Relaxed surfaces of ZrTl2Se3 (P21/m)

Miller indices refer to the conventional cell with roughly a = 8.2 Å, b = 3.9 Å, c = 10.7 Å, beta = 97.5°. A slab's termination, or an adsorbate's site, needn't be the most stable one. Unless it was free, the lattice is the bulk crystal's, which may come from another functional.

A (001) slab (6 Se, 4 Tl and 2 Zr atoms), relaxed in r2SCAN:
12
Lattice="3.9474 0 0 0 8.1726 0 0 0 25.6602" pbc="T T F"
Tl 0.987 6.805 7.679
Se 2.961 5.548 9.529
Se 0.987 0.777 9.755
Tl 0.987 3.704 11.105
Zr 2.961 7.657 11.063
Se 0.987 6.612 12.674
Se 2.961 1.56 12.986
Zr 0.987 0.516 14.598
Tl 2.961 4.469 14.555
Se 2.961 7.395 15.906
Se 0.987 2.625 16.131
Tl 2.961 1.368 17.981

A (100) slab (12 Se, 8 Tl and 4 Zr atoms), relaxed in r2SCAN:
24
Lattice="3.9474 0 0 0 10.8097 0 0 0 32.2618" pbc="T T F"
Tl 0.987 1.18 7.774
Se 2.961 2.999 9.069
Tl 0.987 5.191 10.185
Se 0.987 10.779 10.504
Zr 2.961 1.686 11.32
Se 2.961 7.654 11.669
Se 0.987 3.163 12.463
Zr 0.987 9.079 12.807
Se 2.961 0.022 13.614
Tl 2.961 5.706 14.072
Se 0.987 7.844 15.08
Tl 0.987 2.118 15.628
Tl 2.961 9.662 16.634
Se 2.961 3.936 17.182
Tl 0.987 6.074 18.19
Se 0.987 0.948 18.648
Zr 2.961 2.701 19.455
Se 2.961 8.617 19.799
Se 0.987 4.125 20.592
Zr 0.987 10.094 20.942
Se 2.961 1.001 21.758
Tl 2.961 6.588 22.077
Se 0.987 8.78 23.193
Tl 2.961 10.599 24.488

A (10-2) slab (18 Se, 12 Tl and 6 Zr atoms), relaxed in r2SCAN:
36
Lattice="3.9474 0 0 0 18.4955 0 0 0 31.5724" pbc="T T F"
Tl 2.961 7.857 7.633
Se 2.961 10.764 8.188
Se 0.987 7.799 9.892
Zr 0.987 10.391 9.924
Tl 0.987 16.203 10.039
Se 0.987 13.225 10.333
Se 2.961 10.507 11.896
Tl 2.961 7.215 12.222
Zr 2.961 13.284 12.216
Tl 2.961 1.066 12.31
Se 2.961 15.917 12.265
Se 2.961 4.063 12.82
Se 0.987 13.037 14.07
Se 0.987 1.139 14.564
Zr 0.987 3.765 14.62
Tl 0.987 9.798 14.573
Tl 0.987 16.106 14.67
Se 0.987 6.555 15.025
Se 2.961 3.814 16.547
Tl 2.961 12.758 16.902
Tl 2.961 0.57 16.999
Zr 2.961 6.603 16.953
Se 2.961 9.229 17.008
Se 2.961 15.827 17.502
Se 0.987 6.305 18.752
Tl 0.987 9.302 19.262
Se 0.987 12.947 19.308
Tl 0.987 3.153 19.35
Zr 0.987 15.58 19.356
Se 0.987 18.357 19.677
Se 2.961 15.638 21.24
Tl 2.961 12.661 21.533
Zr 2.961 18.473 21.648
Se 2.961 2.569 21.68
Se 0.987 18.1 23.385
Tl 0.987 2.511 23.939

A (10-1) slab (12 Se, 8 Tl and 4 Zr atoms), relaxed in r2SCAN:
24
Lattice="3.9474 0 0 0 12.7544 0 0 0 27.4532" pbc="T T F"
Tl 0.987 3.663 7.731
Se 2.961 10.669 8.017
Tl 2.961 7.721 8.56
Se 0.987 0.993 9.109
Zr 0.987 10.98 9.757
Se 2.961 4.206 9.906
Se 0.987 8.53 10.68
Zr 2.961 1.75 10.841
Se 2.961 11.792 11.557
Tl 0.987 5.284 12.063
Se 0.987 2.209 12.651
Tl 2.961 8.928 13.117
Tl 0.987 12.166 14.336
Se 2.961 6.131 14.802
Tl 2.961 3.056 15.391
Se 0.987 9.302 15.896
Zr 0.987 6.59 16.612
Se 2.961 12.564 16.773
Se 0.987 4.134 17.547
Zr 2.961 10.114 17.696
Se 2.961 7.346 18.344
Tl 0.987 0.619 18.893
Se 0.987 10.425 19.436
Tl 2.961 4.676 19.722
